Relaxed surfaces of Sb11Nb40Te4Cs2I2 (Imm2)

Miller indices refer to the conventional cell with roughly a = 5.3 Å, b = 92.6 Å, c = 5.3 Å. A slab's termination, or an adsorbate's site, needn't be the most stable one. Unless it was free, the lattice is the bulk crystal's, which may come from another functional.

A (121) slab (6 Cs, 6 I, 120 Nb, 33 Sb and 12 Te atoms), relaxed in r2SCAN+rVV10 with the first 67 atoms held:
177
Lattice="7.4575 0 0 -0.0006 46.1468 0 0 0 27.6188" pbc="T T F"
Nb 0.932 4.867 11.784
Nb 2.88 30.013 11.907
Sb 5.593 40.453 11.864
Nb 6.528 7.487 11.996
Te 4.337 27.607 12.083
Nb 4.693 32.466 12.12
Sb 1.865 43.074 12.076
Nb 0.938 10.107 12.206
Te 0.511 28.408 12.246
Sb 5.594 45.695 12.289
Nb 6.524 12.791 12.429
Nb 2.801 35.136 12.363
Sb 1.865 2.169 12.501
Nb 0.979 15.24 12.542
Nb 4.664 37.751 12.578
Sb 5.594 4.79 12.714
Nb 2.798 40.376 12.794
Sb 1.868 7.407 12.924
Nb 7.432 31.071 13
Nb 4.661 42.999 13.006
Sb 5.597 10.036 13.136
Nb 0.005 33.749 13.186
Nb 2.798 45.619 13.218
Sb 1.863 12.604 13.35
Nb 4.661 2.093 13.431
Cs 6.207 20.572 13.378
I 2.478 20.693 13.388
Nb 0.004 36.36 13.399
Nb 5.692 15.466 13.481
Nb 2.798 4.716 13.644
Nb 0.004 38.993 13.613
I 6.207 24.348 13.684
Cs 2.479 24.469 13.694
Nb 4.708 29.866 13.728
Nb 0.001 41.612 13.828
Nb 4.664 7.342 13.854
Nb 2.795 32.301 14.011
Nb 0.001 44.234 14.041
Nb 2.801 9.957 14.063
Nb 4.667 34.985 14.223
Nb 0.002 0.708 14.253
Nb 4.694 12.631 14.253
Nb 2.881 15.086 14.437
Nb 2.799 37.606 14.437
Nb 0.001 3.329 14.466
Nb 1.963 29.491 14.618
Nb 0.005 5.949 14.675
Nb 4.66 40.225 14.65
Nb 0.005 8.582 14.888
Sb 5.591 32.337 14.95
Nb 2.799 42.848 14.862
Te 0.512 16.616 15.031
Te 4.338 17.433 15
Nb 0.006 11.194 15.099
Nb 4.661 45.469 15.075
Sb 1.869 34.906 15.152
Nb 2.8 1.944 15.287
Nb 7.432 13.867 15.346
Sb 5.596 37.535 15.366
Nb 4.661 4.566 15.501
Nb 6.609 29.712 15.623
Sb 1.865 40.152 15.581
Nb 2.799 7.185 15.712
Te 0.609 27.305 15.8
Nb 0.965 32.165 15.836
Sb 5.594 42.772 15.793
Nb 4.667 9.806 15.922
Te 6.718 28.905 8.168
Nb 6.185 31.646 8.158
Sb 5.647 43.27 8.406
Nb 1.127 33.059 8.614
Sb 1.779 45.886 8.668
Nb 4.397 10.295 8.838
Nb 6.334 35.486 8.806
Sb 5.675 2.41 8.877
Nb 2.973 12.982 8.859
Sb 1.826 5.016 9.04
Nb 4.504 15.258 9.004
Nb 1.12 38.075 9.008
Te 3.076 28.884 9.061
Sb 5.64 7.643 9.162
Nb 6.304 40.572 9.151
Nb 1.045 43.152 9.323
Sb 1.692 10.274 9.393
Nb 3.802 31.477 9.386
I 5.928 20.982 9.53
Nb 6.374 45.845 9.48
Sb 5.724 12.754 9.569
Nb 3.843 34.086 9.59
Nb 1.084 2.336 9.692
Nb 2.068 15.4 9.706
Cs 2.221 21.101 9.684
Nb 3.705 36.66 9.808
Nb 6.429 4.987 9.913
I 2.232 24.844 9.875
Cs 5.991 24.825 9.866
Nb 0.842 30.381 9.901
Nb 3.707 39.257 10.019
Nb 1.06 7.539 10.144
Nb 3.745 41.889 10.18
Nb 0.897 35.351 10.345
Nb 6.454 10.16 10.415
Nb 6.617 32.822 10.37
Nb 3.742 44.5 10.367
Nb 6.583 37.923 10.524
Nb 3.718 0.982 10.578
Nb 1.068 12.853 10.615
Nb 6.543 15.278 10.691
Te 0.583 17.584 10.717
Nb 5.633 29.87 10.733
Nb 3.746 3.6 10.793
Nb 0.875 40.553 10.768
Nb 3.721 6.212 10.989
Nb 6.595 43.169 11.143
Nb 3.735 8.828 11.169
Te 4.217 16.881 11.279
Sb 1.897 32.661 11.308
Nb 3.727 11.445 11.383
Nb 0.856 45.759 11.379
Sb 5.603 35.268 11.528
Nb 6.608 2.235 11.589
Nb 3.755 14.121 11.675
Sb 1.841 37.842 11.72
Sb 1.837 45.403 15.943
Sb 5.61 1.878 16.144
Nb 2.807 12.417 16.119
Te 4.246 28.104 16.112
Nb 6.617 34.875 16.061
Sb 1.852 4.471 16.329
Nb 4.758 14.908 16.274
Nb 0.861 37.46 16.276
Sb 5.598 7.07 16.508
Nb 6.594 40.061 16.512
Nb 3.715 30.849 16.618
Sb 1.795 9.7 16.876
Nb 3.76 33.517 16.858
Nb 0.873 42.69 16.888
Sb 5.679 12.24 17.058
Nb 3.728 36.106 17.072
Nb 6.579 45.357 17.122
Cs 2.512 20.108 17.241
I 6.264 20.212 17.207
Nb 0.872 1.82 17.335
Nb 3.75 38.74 17.291
Nb 1.905 14.924 17.408
Cs 6.305 23.941 17.41
Nb 0.999 29.648 17.384
Nb 6.574 4.402 17.526
I 2.588 23.972 17.509
Nb 3.749 41.345 17.474
Nb 3.709 43.983 17.644
Nb 0.828 6.882 17.653
Nb 6.462 32.063 17.727
Nb 3.709 0.436 17.827
Nb 6.502 9.414 17.861
Nb 0.985 12.396 17.949
Nb 3.731 3.043 18.033
Nb 1.098 34.805 17.975
Nb 5.668 29.608 18.07
Nb 3.715 5.642 18.228
Nb 6.373 37.406 18.183
Nb 1.042 40.105 18.333
Nb 3.793 8.228 18.39
Nb 6.675 14.517 18.361
Nb 6.313 42.673 18.509
Nb 3.768 10.903 18.614
Sb 1.862 32.121 18.595
Nb 1.118 45.115 18.646
Nb 6.291 1.553 18.841
Nb 3.682 13.434 18.783
Te 4.342 16.149 18.822
Sb 5.681 34.705 18.784
Nb 1.194 4.193 19.03
Sb 1.78 37.382 18.995
Nb 6.207 6.892 19.218
Te 0.658 16.621 19.228
Sb 5.651 39.98 19.253

A (110) slab (4 Cs, 4 I, 80 Nb, 22 Sb and 8 Te atoms), relaxed in r2SCAN+rVV10 with the first 53 atoms held:
118
Lattice="5.2729 0 0 2.6364 46.0714 0 0 0 28.3814" pbc="T T F"
Te 4.551 17.507 12.023
Nb 5.273 41.045 11.992
Nb 5.31 14.797 12.178
Nb 5.266 12.117 12.332
Sb 2.64 13.379 12.259
Nb 5.267 35.797 12.296
Nb 5.268 9.501 12.482
Nb 5.268 6.864 12.633
Sb 2.633 8.173 12.558
Nb 5.181 30.661 12.563
Nb 5.272 4.24 12.783
Nb 5.272 1.614 12.934
Sb 2.636 2.927 12.859
Nb 2.636 45.061 13.084
Nb 2.636 42.435 13.235
Sb 5.273 43.748 13.16
Nb 2.631 39.811 13.385
Nb 2.545 16.014 13.455
Nb 2.631 37.174 13.536
Sb 5.269 38.502 13.46
Nb 2.63 10.878 13.722
Nb 2.63 34.558 13.686
Nb 2.673 31.878 13.84
Sb 5.277 33.296 13.759
Nb 2.637 5.63 14.026
Te 1.914 29.168 13.995
I 4.406 25.244 14.22
Nb 2.636 0.377 14.326
Cs 4.405 21.461 14.437
Te 1.777 18.469 14.609
Nb 5.273 41.196 14.628
Nb 5.135 16.389 14.728
Nb 1.273 13.63 14.886
Nb 3.957 13.642 14.885
Nb 5.267 35.948 14.926
Sb 5.268 10.958 15.039
Nb 1.315 8.334 15.19
Nb 3.952 8.329 15.19
Nb 5.181 30.815 15.248
Sb 5.273 5.703 15.341
Nb 1.319 3.078 15.491
Nb 3.952 3.078 15.491
Sb 5.272 0.453 15.642
Nb 3.956 43.899 15.792
Nb 6.589 43.899 15.792
Sb 2.636 41.274 15.943
Nb 2.545 16.162 16.035
Nb 3.951 38.642 16.093
Nb 6.589 38.648 16.093
Sb 2.632 36.019 16.244
Nb 2.63 11.029 16.357
Nb 3.909 33.347 16.397
Nb 6.594 33.335 16.398
Nb 2.944 15.107 8.262
Te 1.813 17.628 8.484
I 4.411 24.508 8.855
Cs 4.437 20.893 9.079
Nb 5.237 15.726 9.481
Sb 5.284 10.548 9.651
Nb 1.31 13.218 9.743
Nb 4.01 13.173 9.833
Sb 5.268 5.366 9.974
Nb 5.581 31.072 10.042
Nb 1.35 7.994 10.102
Nb 3.923 7.988 10.104
Sb 0.008 0.135 10.276
Nb 1.356 2.773 10.397
Nb 3.913 2.767 10.396
Te 4.498 28.606 10.599
Sb 2.637 40.972 10.565
Nb 2.577 15.839 10.673
Nb 3.978 43.602 10.715
Nb 6.566 43.603 10.714
Sb 2.654 35.778 10.851
Nb 2.631 10.657 10.966
Nb 3.96 38.378 11.031
Nb 6.587 38.382 11.033
Nb 2.63 5.453 11.235
Nb 2.576 30.562 11.337
Nb 3.936 33.114 11.259
Nb 6.646 33.181 11.337
Cs 1.776 25.09 11.366
Nb 2.646 0.216 11.537
I 1.802 21.093 11.648
Nb 2.446 30.543 16.601
Nb 2.662 5.786 16.689
Te 4.409 28.516 16.728
Cs 1.77 25.344 16.841
Nb 2.603 0.531 16.997
Nb 5.361 15.076 17.118
I 1.766 21.695 17.064
Nb 5.292 41.346 17.303
Te 4.593 17.667 17.352
Nb 5.285 12.377 17.509
Sb 2.669 13.749 17.627
Nb 5.268 36.085 17.575
Nb 5.261 9.878 17.674
Nb 5.251 7.133 17.815
Sb 2.619 8.498 17.887
Nb 5.096 30.973 17.907
Nb 5.243 4.59 17.966
Nb 5.294 1.881 18.107
Sb 2.631 3.238 18.203
Nb 2.659 45.389 18.255
Nb 2.605 42.681 18.424
Sb 5.267 44.049 18.506
Nb 2.615 40.134 18.565
Nb 2.626 37.392 18.735
Nb 2.667 11.209 18.827
Nb 2.684 32.171 18.778
Sb 5.257 38.785 18.792
Nb 2.626 34.895 18.869
Sb 5.275 33.549 19.146
Nb 3.005 5.936 19.157
Te 1.89 29.643 19.388
Nb 2.185 0.671 19.465
Nb 5.653 41.479 19.771
Nb 5.315 36.2 20.049

A (130) slab (6 Cs, 6 I, 120 Nb, 33 Sb and 12 Te atoms), relaxed in r2SCAN+rVV10 with the first 77 atoms held:
177
Lattice="5.2729 0 0 2.6364 46.6711 0 0 0 31.8618" pbc="T T F"
Nb 1.315 9.121 12.532
Nb 3.952 9.116 12.533
Nb 2.545 16.994 12.489
Nb 2.636 1.117 12.572
Sb 5.269 39.795 12.608
Nb 2.631 38.484 12.833
I 1.77 22.646 12.881
Sb 5.273 6.524 12.979
Nb 2.63 35.902 13.277
Nb 1.319 3.932 13.424
Nb 3.952 3.933 13.424
Nb 2.63 11.93 13.387
Te 4.551 18.772 13.548
Sb 5.277 34.655 13.491
Nb 5.273 42.604 13.464
Nb 2.673 33.256 13.732
Sb 5.272 1.341 13.87
Nb 5.31 16.097 14.008
Sb 2.64 14.697 14.248
Te 1.914 30.581 14.192
Nb 2.637 6.749 14.276
Nb 3.956 45.421 14.316
Nb 6.589 45.42 14.316
Nb 5.267 37.422 14.352
Nb 5.266 13.451 14.463
Sb 2.636 42.829 14.761
Nb 5.268 10.869 14.907
I 4.406 26.707 14.858
Sb 2.633 9.558 15.132
Nb 2.545 17.45 15.139
Nb 2.636 1.564 15.168
Nb 3.951 40.231 15.208
Nb 6.589 40.237 15.207
Nb 5.181 32.358 15.251
Nb 5.268 8.266 15.354
Cs 4.405 22.973 15.501
Sb 2.632 37.642 15.653
Nb 5.272 5.675 15.8
Sb 2.636 4.379 16.023
Nb 2.63 12.377 15.984
Te 1.777 20.019 16.009
Nb 3.909 35.004 16.107
Nb 6.594 34.992 16.109
Nb 5.273 43.05 16.059
Nb 5.272 3.083 16.246
Nb 5.135 17.966 16.362
Nb 2.498 32.281 16.575
Nb 5.272 0.492 16.691
Nb 1.273 15.243 16.83
Nb 3.957 15.254 16.828
Nb 2.637 7.196 16.878
Te 4.413 30.227 16.928
Sb 5.273 45.867 16.914
Nb 5.267 37.87 16.953
Nb 2.636 44.571 17.137
Sb 5.268 12.605 17.284
Cs 1.769 27.273 17.437
Nb 2.631 41.981 17.583
Nb 1.315 10.015 17.729
Nb 3.952 10.009 17.73
Nb 2.545 17.888 17.686
Nb 2.636 2.011 17.769
Nb 5.181 32.796 17.798
Sb 5.269 40.689 17.805
Nb 2.631 39.378 18.03
I 1.77 23.54 18.079
Sb 5.273 7.417 18.176
Nb 2.63 36.795 18.474
Nb 1.319 4.826 18.622
Nb 3.952 4.826 18.621
Nb 2.63 12.824 18.585
Te 4.551 19.666 18.745
Sb 5.277 35.549 18.689
Nb 5.273 43.498 18.661
Nb 2.673 34.15 18.929
Sb 5.272 2.235 19.067
Nb 5.31 16.99 19.205
Te 4.528 17.662 8.24
Sb 5.095 34.276 8.171
Nb 2.838 11.075 8.356
Nb 5.244 41.726 8.425
Nb 1.395 2.983 8.477
Nb 3.873 2.986 8.479
Te 2.341 30.92 8.487
Sb 5.272 0.352 8.574
Nb 2.451 33.616 8.659
Sb 2.654 13.811 8.924
Nb 2.625 5.622 9.113
Nb 5.341 15.227 9.132
Nb 5.294 36.909 9.155
Nb 4.003 44.477 9.275
Nb 6.531 44.494 9.276
Nb 5.277 12.518 9.384
Sb 2.611 41.922 9.469
I 4.429 25.736 9.552
Nb 5.051 31.867 9.734
Nb 2.635 0.639 9.825
Sb 2.623 8.624 9.843
Nb 5.255 10.037 9.81
Nb 2.479 16.507 9.872
Nb 4.006 39.431 10.062
Nb 6.529 39.391 10.073
Nb 5.274 7.351 10.251
Cs 4.409 22.192 10.273
Sb 2.643 36.835 10.381
Nb 5.268 4.811 10.489
Te 1.786 19.091 10.743
Nb 2.647 11.471 10.789
Nb 6.54 34.244 10.945
Nb 5.259 42.192 10.871
Nb 5.27 2.179 11.019
Sb 2.633 3.459 10.956
Nb 3.874 34.208 10.999
Nb 5.091 17.1 11.116
Nb 2.494 31.557 11.249
Te 4.558 29.531 11.251
Nb 2.634 46.266 11.483
Nb 2.633 6.288 11.624
Nb 1.299 14.344 11.633
Nb 3.955 14.324 11.628
Nb 5.265 37.003 11.73
Sb 5.268 45.013 11.779
Nb 2.631 43.662 11.92
Sb 5.27 11.721 12.142
Cs 1.797 26.454 12.075
Nb 2.629 41.095 12.382
Nb 5.219 31.945 12.492
Sb 2.625 15.576 19.39
Nb 2.637 7.623 19.528
Nb 5.282 38.371 19.534
Nb 3.963 46.298 19.557
Nb 6.583 46.297 19.553
Nb 5.268 14.337 19.665
Te 1.865 31.559 19.65
Sb 2.637 43.712 19.885
Nb 5.268 11.751 20.102
Sb 2.636 10.452 20.211
I 4.427 27.972 20.168
Nb 2.636 2.415 20.382
Nb 2.569 18.323 20.423
Nb 3.968 41.16 20.431
Nb 6.584 41.155 20.425
Nb 5.271 9.153 20.532
Nb 5.156 33.403 20.632
Sb 2.666 38.637 20.727
Cs 4.409 24.023 20.882
Nb 5.27 6.567 20.972
Nb 6.641 36.119 21.121
Nb 3.941 36.059 21.228
Sb 2.636 5.281 21.306
Nb 2.632 13.213 21.299
Nb 5.274 3.867 21.404
Nb 5.275 43.946 21.401
Nb 5.203 18.549 21.594
Nb 5.276 1.372 21.807
Nb 4.014 15.945 21.817
Nb 1.309 16.034 21.911
Nb 2.386 33.609 21.856
Nb 2.649 8.287 22.156
Te 1.865 20.551 22.16
Nb 5.298 38.727 22.244
Nb 2.645 45.356 22.179
Sb 2.643 0.038 22.281
Sb 5.285 13.444 22.616
Nb 2.648 42.764 22.554
Nb 3.91 10.846 22.712
Nb 1.356 10.858 22.697
Cs 1.791 28.501 22.694
Nb 2.635 2.855 22.805
Nb 2.949 18.153 22.962
Nb 5.433 34.693 22.988
Te 4.495 32.079 23.113
Nb 2.649 40.077 23.096
Sb 5.287 41.555 23.131
I 1.771 24.938 23.315
Nb 2.674 37.571 23.303
Sb 5.286 8.326 23.351

A (130) slab (8 Cs, 8 I, 160 Nb, 44 Sb and 16 Te atoms), relaxed in r2SCAN+rVV10 with the first 79 atoms held:
236
Lattice="5.2729 0 0 2.6364 46.6711 0 0 0 37.0591" pbc="T T F"
Sb 2.633 9.558 15.132
Nb 2.545 17.45 15.139
Nb 2.636 1.564 15.168
Nb 3.951 40.231 15.208
Nb 6.589 40.237 15.207
Nb 5.181 32.358 15.251
Nb 5.268 8.266 15.354
Cs 4.405 22.973 15.501
Sb 2.632 37.642 15.653
Nb 5.272 5.675 15.8
Sb 2.636 4.379 16.023
Nb 2.63 12.377 15.984
Te 1.777 20.019 16.009
Nb 3.909 35.004 16.107
Nb 6.594 34.992 16.109
Nb 5.273 43.05 16.059
Nb 5.272 3.083 16.246
Nb 5.135 17.966 16.362
Nb 2.498 32.281 16.575
Nb 5.272 0.492 16.691
Nb 1.273 15.243 16.83
Nb 3.957 15.254 16.828
Nb 2.637 7.196 16.878
Te 4.413 30.227 16.928
Sb 5.273 45.867 16.914
Nb 5.267 37.87 16.953
Nb 2.636 44.571 17.137
Sb 5.268 12.605 17.284
Cs 1.769 27.273 17.437
Nb 2.631 41.981 17.583
Nb 1.315 10.015 17.729
Nb 3.952 10.009 17.73
Nb 2.545 17.888 17.686
Nb 2.636 2.011 17.769
Nb 5.181 32.796 17.798
Sb 5.269 40.689 17.805
Nb 2.631 39.378 18.03
I 1.77 23.54 18.079
Sb 5.273 7.417 18.176
Nb 2.63 36.795 18.474
Nb 1.319 4.826 18.622
Nb 3.952 4.826 18.621
Nb 2.63 12.824 18.585
Te 4.551 19.666 18.745
Sb 5.277 35.549 18.689
Nb 5.273 43.498 18.661
Nb 2.673 34.15 18.929
Sb 5.272 2.235 19.067
Nb 5.31 16.99 19.205
Sb 2.64 15.591 19.446
Te 1.914 31.475 19.39
Nb 2.637 7.643 19.473
Nb 5.267 38.316 19.55
Nb 3.956 46.315 19.513
Nb 6.589 46.314 19.513
Nb 5.266 14.345 19.66
Sb 2.636 43.723 19.959
Nb 5.268 11.762 20.104
I 4.406 27.601 20.056
Sb 2.633 10.452 20.33
Nb 2.545 18.344 20.336
Nb 2.636 2.458 20.366
Nb 5.181 33.252 20.448
Nb 3.951 41.125 20.405
Nb 6.589 41.131 20.404
Nb 5.268 9.159 20.552
Cs 4.405 23.867 20.698
Sb 2.632 38.536 20.851
Nb 5.272 6.569 20.997
Sb 2.636 5.273 21.22
Nb 2.63 13.271 21.182
Te 1.777 20.913 21.206
Nb 3.909 35.898 21.304
Nb 6.594 35.886 21.306
Nb 5.273 43.944 21.257
Nb 5.272 3.977 21.443
Nb 5.135 18.86 21.559
Nb 2.498 33.174 21.773
Nb 5.272 1.386 21.889
Sb 5.102 34.348 8.097
Te 4.515 17.612 8.188
Nb 2.907 11.048 8.355
Te 2.383 31.188 8.364
Nb 5.225 41.744 8.428
Nb 1.403 2.962 8.491
Nb 3.872 2.976 8.503
Sb 5.267 0.343 8.585
Nb 2.461 33.904 8.677
Sb 2.657 13.779 8.911
Nb 2.606 5.592 9.124
Nb 5.343 15.194 9.11
Nb 5.303 36.91 9.151
Nb 3.998 44.467 9.283
Nb 6.522 44.498 9.284
Nb 5.282 12.494 9.398
I 4.451 25.692 9.479
Sb 2.593 41.931 9.467
Nb 5.071 31.991 9.674
Nb 2.629 0.618 9.842
Sb 2.625 8.594 9.824
Nb 5.259 10.01 9.82
Nb 2.472 16.474 9.835
Nb 6.522 39.414 10.102
Nb 4.001 39.474 10.087
Cs 4.417 22.151 10.168
Nb 5.278 7.322 10.253
Sb 2.647 36.862 10.333
Nb 5.265 4.787 10.505
Te 1.776 19.063 10.679
Nb 2.66 11.448 10.786
Nb 5.25 42.187 10.882
Nb 5.265 2.16 11.037
Sb 2.627 3.435 10.989
Nb 3.884 34.275 11.014
Nb 6.533 34.297 10.991
Nb 5.069 17.083 11.071
Te 4.593 29.627 11.107
Nb 2.479 31.644 11.168
Nb 2.628 46.255 11.496
Nb 2.628 6.268 11.626
Nb 1.3 14.334 11.622
Nb 3.957 14.307 11.616
Nb 5.267 37.032 11.731
Sb 5.262 44.987 11.798
Nb 2.626 43.662 11.929
Cs 1.817 26.425 11.985
Sb 5.288 11.705 12.161
Nb 2.517 16.983 12.442
Nb 2.623 41.108 12.381
Nb 1.325 9.075 12.505
Nb 3.956 9.099 12.498
Nb 5.197 31.995 12.469
Nb 2.632 1.064 12.572
Sb 5.264 39.816 12.663
I 1.782 22.547 12.778
Nb 2.631 38.513 12.814
Sb 5.262 6.497 12.993
Nb 2.63 35.952 13.267
Nb 2.654 11.925 13.399
Nb 1.309 3.927 13.466
Nb 3.953 3.925 13.466
Te 4.543 18.755 13.498
Sb 5.272 34.688 13.546
Nb 5.268 42.596 13.481
Nb 2.679 33.309 13.727
Sb 5.27 1.333 13.873
Nb 5.315 16.096 13.979
Te 1.928 30.615 14.041
Sb 2.645 14.703 14.238
Nb 2.626 6.727 14.257
Nb 3.948 45.427 14.343
Nb 6.589 45.425 14.34
Nb 5.266 37.461 14.355
Nb 5.27 13.461 14.49
I 4.434 26.773 14.745
Sb 2.635 42.831 14.772
Nb 5.266 10.858 14.929
Nb 1.272 16.146 22.009
Nb 3.958 16.143 22.009
Sb 2.636 0.087 22.121
Nb 2.637 8.089 22.097
Nb 5.266 38.821 22.116
Te 4.427 31.158 22.227
Nb 2.636 45.471 22.321
Sb 5.268 13.492 22.467
Cs 1.77 28.042 22.76
Nb 2.632 42.885 22.767
Nb 1.307 10.881 22.896
Nb 3.959 10.875 22.896
Nb 2.584 18.834 22.911
Nb 2.637 2.895 22.966
Sb 5.27 41.617 22.992
Nb 5.183 33.702 23.094
Nb 2.633 40.313 23.16
Sb 5.273 8.281 23.369
I 1.78 24.278 23.468
Nb 2.648 37.699 23.589
Nb 2.628 13.716 23.779
Sb 5.298 36.459 23.753
Nb 1.331 5.701 23.868
Nb 3.941 5.701 23.87
Nb 5.27 44.389 23.886
Sb 5.273 3.095 24.215
Te 4.574 20.59 24.185
Nb 2.718 35.079 24.181
Nb 5.279 17.86 24.357
Sb 2.609 16.478 24.563
Nb 2.635 8.497 24.732
Nb 5.279 39.274 24.711
Nb 1.326 0.512 24.751
Nb 3.945 0.515 24.751
Nb 5.258 15.222 24.836
Te 7.101 32.54 24.921
Sb 2.632 44.611 25.083
Nb 5.266 12.628 25.275
Sb 2.635 11.325 25.382
I 4.406 28.626 25.463
Nb 2.637 3.295 25.577
Nb 3.962 42.074 25.611
Nb 6.575 42.07 25.614
Nb 5.269 10.03 25.72
Nb 2.545 19.191 25.671
Sb 2.644 39.573 25.908
Nb 5.348 34.552 25.963
Nb 5.269 7.446 26.181
Cs 4.411 24.636 26.246
Nb 3.94 37.058 26.197
Nb 6.587 37.08 26.232
Sb 2.634 6.161 26.539
Nb 2.625 14.082 26.472
Nb 5.272 4.736 26.577
Nb 5.269 44.824 26.602
Nb 5.204 19.388 26.852
Nb 5.271 2.251 26.996
Nb 4.01 16.795 26.991
Nb 1.298 16.885 27.101
Nb 2.649 9.167 27.351
Nb 2.635 46.247 27.376
Sb 2.635 0.914 27.476
Te 1.835 21.363 27.527
Nb 5.263 39.62 27.472
Nb 2.603 35.199 27.703
Sb 5.277 14.304 27.792
Nb 2.634 43.658 27.769
Nb 1.354 11.731 27.876
Nb 3.905 11.719 27.892
Nb 2.648 3.721 28.004
Cs 1.766 29.038 27.972
Nb 2.954 18.954 28.206
Nb 2.627 41.034 28.284
Sb 5.268 42.437 28.322
Sb 5.285 9.212 28.547
Nb 2.627 38.322 28.512
Nb 5.232 36.762 28.551
I 1.772 25.535 28.704
Te 5.225 33.954 28.698

A (110) slab (4 Cs, 4 I, 80 Nb, 22 Sb and 8 Te atoms), relaxed in r2SCAN+rVV10 with the first 53 atoms held:
118
Lattice="5.2729 0 0 2.6364 46.0714 0 0 0 28.3814" pbc="T T F"
Te 4.551 17.507 12.023
Nb 5.273 41.045 11.992
Nb 5.31 14.797 12.178
Nb 5.266 12.117 12.332
Sb 2.64 13.379 12.259
Nb 5.267 35.797 12.296
Nb 5.268 9.501 12.482
Nb 5.268 6.864 12.633
Sb 2.633 8.173 12.558
Nb 5.181 30.661 12.563
Nb 5.272 4.24 12.783
Nb 5.272 1.614 12.934
Sb 2.636 2.927 12.859
Nb 2.636 45.061 13.084
Nb 2.636 42.435 13.235
Sb 5.273 43.748 13.16
Nb 2.631 39.811 13.385
Nb 2.545 16.014 13.455
Nb 2.631 37.174 13.536
Sb 5.269 38.502 13.46
Nb 2.63 10.878 13.722
Nb 2.63 34.558 13.686
Nb 2.673 31.878 13.84
Sb 5.277 33.296 13.759
Nb 2.637 5.63 14.026
Te 1.914 29.168 13.995
I 4.406 25.244 14.22
Nb 2.636 0.377 14.326
Cs 4.405 21.461 14.437
Te 1.777 18.469 14.609
Nb 5.273 41.196 14.628
Nb 5.135 16.389 14.728
Nb 1.273 13.63 14.886
Nb 3.957 13.642 14.885
Nb 5.267 35.948 14.926
Sb 5.268 10.958 15.039
Nb 1.315 8.334 15.19
Nb 3.952 8.329 15.19
Nb 5.181 30.815 15.248
Sb 5.273 5.703 15.341
Nb 1.319 3.078 15.491
Nb 3.952 3.078 15.491
Sb 5.272 0.453 15.642
Nb 3.956 43.899 15.792
Nb 6.589 43.899 15.792
Sb 2.636 41.274 15.943
Nb 2.545 16.162 16.035
Nb 3.951 38.642 16.093
Nb 6.589 38.648 16.093
Sb 2.632 36.019 16.244
Nb 2.63 11.029 16.357
Nb 3.909 33.347 16.397
Nb 6.594 33.335 16.398
Nb 2.979 15.065 8.258
Te 1.903 17.583 8.493
Nb 5.232 15.776 9.505
Sb 5.288 10.551 9.652
Nb 1.307 13.238 9.739
Nb 4.022 13.177 9.841
Sb 5.268 5.367 9.974
Nb 1.351 7.996 10.102
Nb 3.923 7.989 10.103
Nb 5.57 31.046 10.059
Sb 0.008 0.136 10.275
Nb 1.357 2.774 10.397
Nb 3.913 2.768 10.396
Te 4.458 28.57 10.626
Sb 2.637 40.973 10.564
Nb 2.577 15.825 10.68
Nb 3.978 43.602 10.715
Nb 6.567 43.604 10.714
Sb 2.653 35.782 10.849
Nb 2.633 10.659 10.968
Nb 3.96 38.38 11.031
Nb 6.587 38.384 11.034
Nb 2.63 5.453 11.235
Nb 2.585 30.594 11.32
Nb 3.939 33.132 11.258
Nb 6.64 33.187 11.332
Nb 2.646 0.216 11.537
Cs 1.77 25.11 11.644
I 1.78 21.401 11.763
Nb 2.441 30.543 16.595
Nb 2.662 5.785 16.689
Te 4.405 28.532 16.721
Nb 2.603 0.53 16.998
Nb 5.37 15.077 17.109
Cs 1.762 25.612 17.05
I 1.773 21.721 17.268
Nb 5.293 41.345 17.303
Te 4.573 17.663 17.387
Nb 5.284 12.381 17.508
Sb 2.668 13.748 17.626
Nb 5.267 36.082 17.576
Nb 5.261 9.88 17.674
Nb 5.251 7.133 17.815
Sb 2.619 8.498 17.887
Nb 5.093 30.965 17.911
Nb 5.242 4.591 17.966
Nb 5.295 1.881 18.107
Sb 2.631 3.238 18.203
Nb 2.659 45.388 18.255
Nb 2.606 42.68 18.425
Sb 5.268 44.048 18.506
Nb 2.616 40.132 18.563
Nb 2.626 37.39 18.737
Nb 2.669 11.209 18.826
Nb 2.677 32.165 18.784
Sb 5.258 38.783 18.792
Nb 2.626 34.894 18.869
Sb 5.274 33.544 19.147
Nb 3.004 5.935 19.157
Te 1.9 29.625 19.358
Nb 2.183 0.671 19.466
Cs 4.41 22.145 19.744
I 4.394 25.727 19.7
Nb 5.657 41.477 19.77
Nb 5.318 36.197 20.049
